Relaxed surfaces of Hf2BN (Cmcm)

Miller indices refer to the conventional cell with roughly a = 3.3 Å, b = 18.7 Å, c = 3.2 Å. A slab's termination, or an adsorbate's site, needn't be the most stable one. Unless it was free, the lattice is the bulk crystal's, which may come from another functional.

A (010) slab with S added as an adsorbate (B8Hf16N8S), relaxed in RPBE with the first 16 atoms held:
33
Lattice="0 6.7305 0 -6.4109 -3.3653 0 0 0 22.1696" pbc="T T F"
N -4.007 0 6.154
N -0.801 0 6.154
N -4.007 3.365 6.154
N -0.801 3.365 6.154
Hf -5.61 -1.683 6.351
Hf -5.61 1.683 6.351
Hf -2.404 1.683 6.351
Hf -2.404 5.048 6.351
N -5.61 -1.683 8.489
Hf -4.007 0 8.451
Hf -0.801 0 8.451
N -5.61 1.683 8.489
N -2.404 1.683 8.489
Hf -4.007 3.365 8.451
Hf -0.801 3.365 8.451
N -2.404 5.048 8.489
Hf -5.61 -1.692 10.707
Hf -5.61 1.692 10.707
Hf -2.404 1.683 10.736
Hf -2.404 5.048 10.736
B -4 0 11.66
B -0.8 0 11.706
B -4.009 3.365 11.706
B -0.808 3.365 11.66
B -5.61 0 12.333
B -2.396 0 12.575
B -5.61 3.365 12.58
B -2.412 3.365 12.575
Hf -4.046 -1.629 13.45
Hf -4.046 1.629 13.45
Hf -0.762 1.737 13.45
Hf -0.762 4.994 13.45
S -5.61 0 15.026

A (010) slab with S added as an adsorbate (B8Hf16N8S), relaxed in RPBE with the first 16 atoms held:
33
Lattice="0 6.7305 0 -6.4109 -3.3653 0 0 0 22.1696" pbc="T T F"
N -4.007 0 6.154
N -0.801 0 6.154
N -4.007 3.365 6.154
N -0.801 3.365 6.154
Hf -5.61 -1.683 6.351
Hf -5.61 1.683 6.351
Hf -2.404 1.683 6.351
Hf -2.404 5.048 6.351
N -5.61 -1.683 8.489
Hf -4.007 0 8.451
Hf -0.801 0 8.451
N -5.61 1.683 8.489
N -2.404 1.683 8.489
Hf -4.007 3.365 8.451
Hf -0.801 3.365 8.451
N -2.404 5.048 8.489
Hf -5.61 -1.683 10.699
Hf -5.61 1.683 10.689
Hf -2.398 1.683 10.719
Hf -2.41 5.048 10.719
B -4.006 -0.01 11.635
B -0.802 0.01 11.635
B -4.006 3.375 11.635
B -0.802 3.355 11.635
B -5.61 0.01 12.471
B -5.61 3.355 12.471
B -2.404 0 12.563
B -2.404 3.365 12.563
Hf -4.027 1.683 13.367
Hf -0.781 5.048 13.367
Hf -4.086 -1.683 13.485
Hf -0.722 1.683 13.485
S -5.61 -1.683 15.502

A (010) slab with O added as an adsorbate (B8Hf16N8O), relaxed in RPBE with the first 16 atoms held:
33
Lattice="0 6.7305 0 -6.4109 -3.3653 0 0 0 22.1696" pbc="T T F"
N -4.007 0 6.154
N -0.801 0 6.154
N -4.007 3.365 6.154
N -0.801 3.365 6.154
Hf -5.61 -1.683 6.351
Hf -5.61 1.683 6.351
Hf -2.404 1.683 6.351
Hf -2.404 5.048 6.351
N -5.61 -1.683 8.489
Hf -4.007 0 8.451
Hf -0.801 0 8.451
N -5.61 1.683 8.489
N -2.404 1.683 8.489
Hf -4.007 3.365 8.451
Hf -0.801 3.365 8.451
N -2.404 5.048 8.489
Hf -5.609 -1.682 10.687
Hf -5.609 1.683 10.706
Hf -2.415 1.683 10.723
Hf -2.393 5.048 10.723
B -4.003 0.012 11.632
B -0.805 -0.012 11.633
B -4.003 3.353 11.632
B -0.805 3.378 11.633
B -5.61 -0.024 12.46
B -5.61 3.389 12.46
B -2.404 0 12.559
B -2.404 3.366 12.559
Hf -4.028 -1.682 13.354
Hf -0.78 1.683 13.353
Hf -4.131 1.683 13.516
Hf -0.678 5.048 13.516
O -5.61 1.682 14.91

A (010) slab with O added as an adsorbate (B8Hf16N8O), relaxed in RPBE with the first 16 atoms held:
33
Lattice="0 6.7305 0 -6.4109 -3.3653 0 0 0 22.1696" pbc="T T F"
N -4.007 0 6.154
N -0.801 0 6.154
N -4.007 3.365 6.154
N -0.801 3.365 6.154
Hf -5.61 -1.683 6.351
Hf -5.61 1.683 6.351
Hf -2.404 1.683 6.351
Hf -2.404 5.048 6.351
N -5.61 -1.683 8.489
Hf -4.007 0 8.451
Hf -0.801 0 8.451
N -5.61 1.683 8.489
N -2.404 1.683 8.489
Hf -4.007 3.365 8.451
Hf -0.801 3.365 8.451
N -2.404 5.048 8.489
Hf -5.61 -1.683 10.704
Hf -5.61 1.683 10.704
Hf -2.404 1.708 10.71
Hf -2.404 5.022 10.71
B -4.02 0 11.639
B -0.788 0 11.639
B -4.013 3.365 11.678
B -0.795 3.365 11.678
B -2.404 0 12.447
B -5.607 0 12.531
B -5.612 3.365 12.531
B -2.404 3.365 12.564
Hf -3.999 -1.666 13.402
Hf -3.999 1.666 13.402
Hf -0.81 1.666 13.402
Hf -0.81 5.065 13.402
O -2.404 0 14.047
